Relaxed crystal structures

K4MgI6 (Im-3m), relaxed in r2SCAN+rVV10:
{"group": "Im-3m", "cell": {"a": 9.896}, "sites": [["K", "8c", 0.25, 0.25, 0.25], ["Mg", "2a", 0, 0, 0], ["I", "12e", 0.2986, 0, 0]]}

KMgH3 (Pm-3m), relaxed in r2SCAN+rVV10:
{"group": "Pm-3m", "cell": {"a": 3.976}, "sites": [["K", "1a", 0, 0, 0], ["Mg", "1b", 0.5, 0.5, 0.5], ["H", "3c", 0, 0.5, 0.5]]}

K2PbMgI6 (R3), relaxed in r2SCAN+rVV10:
{"group": "R3", "cell": {"a": 8.063, "c": 22.665}, "sites": [["K", "3a", 0, 0, 0.351], ["K", "3a", 0, 0, 0.6463], ["Mg", "3a", 0, 0, 0.158], ["Pb", "3a", 0, 0, 0.8334], ["I", "9b", 0.2968, 0.0051, 0.235], ["I", "9b", 0.6496, 0.9414, 0.7492]]}

K2MgSnI6 (R3), relaxed in r2SCAN+rVV10:
{"group": "R3", "cell": {"a": 8.311, "c": 20.374}, "sites": [["K", "3a", 0, 0, 0.29], ["K", "3a", 0, 0, 0.786], ["Mg", "3a", 0, 0, 0.0062], ["Sn", "3a", 0, 0, 0.5071], ["I", "9b", 0.2548, 0.933, 0.0834], ["I", "9b", 0.7483, 0.062, 0.9206]]}

K2MgSnI6 (R3), relaxed in r2SCAN+rVV10:
{"group": "R3", "cell": {"a": 7.994, "c": 22.786}, "sites": [["K", "3a", 0, 0, 0.351], ["K", "3a", 0, 0, 0.6484], ["Mg", "3a", 0, 0, 0.1607], ["Sn", "3a", 0, 0, 0.8336], ["I", "9b", 0.3027, 0.01, 0.2364], ["I", "9b", 0.6517, 0.9447, 0.7523]]}

K2MgGeI6 (R3), relaxed in r2SCAN+rVV10:
{"group": "R3", "cell": {"a": 8.183, "c": 19.727}, "sites": [["K", "3a", 0, 0, 0.288], ["K", "3a", 0, 0, 0.7864], ["Mg", "3a", 0, 0, 0.0169], ["Ge", "3a", 0, 0, 0.5169], ["I", "9b", 0.2486, 0.9178, 0.096], ["I", "9b", 0.754, 0.0805, 0.9304]]}

K2MgSnI6 (P312), relaxed in r2SCAN+rVV10:
{"group": "P312", "cell": {"a": 7.901, "c": 8.067}, "sites": [["K", "1b", 0, 0, 0.5], ["K", "1c", "1/3", "2/3", 0], ["Mg", "1e", "2/3", "1/3", 0], ["Sn", "1a", 0, 0, 0], ["I", "6l", 0.3574, 0.0453, 0.2204]]}

K2MgSnI6 (P312), relaxed in r2SCAN+rVV10:
{"group": "P312", "cell": {"a": 7.822, "c": 7.747}, "sites": [["K", "1d", "1/3", "2/3", 0.5], ["K", "1c", "1/3", "2/3", 0], ["Mg", "1e", "2/3", "1/3", 0], ["Sn", "1a", 0, 0, 0], ["I", "6l", 0.3551, 0.0455, 0.2331]]}

K2PbMgI6 (P312), relaxed in r2SCAN+rVV10:
{"group": "P312", "cell": {"a": 7.877, "c": 7.748}, "sites": [["K", "1d", "1/3", "2/3", 0.5], ["K", "1c", "1/3", "2/3", 0], ["Mg", "1e", "2/3", "1/3", 0], ["Pb", "1a", 0, 0, 0], ["I", "6l", 0.3592, 0.0452, 0.2337]]}
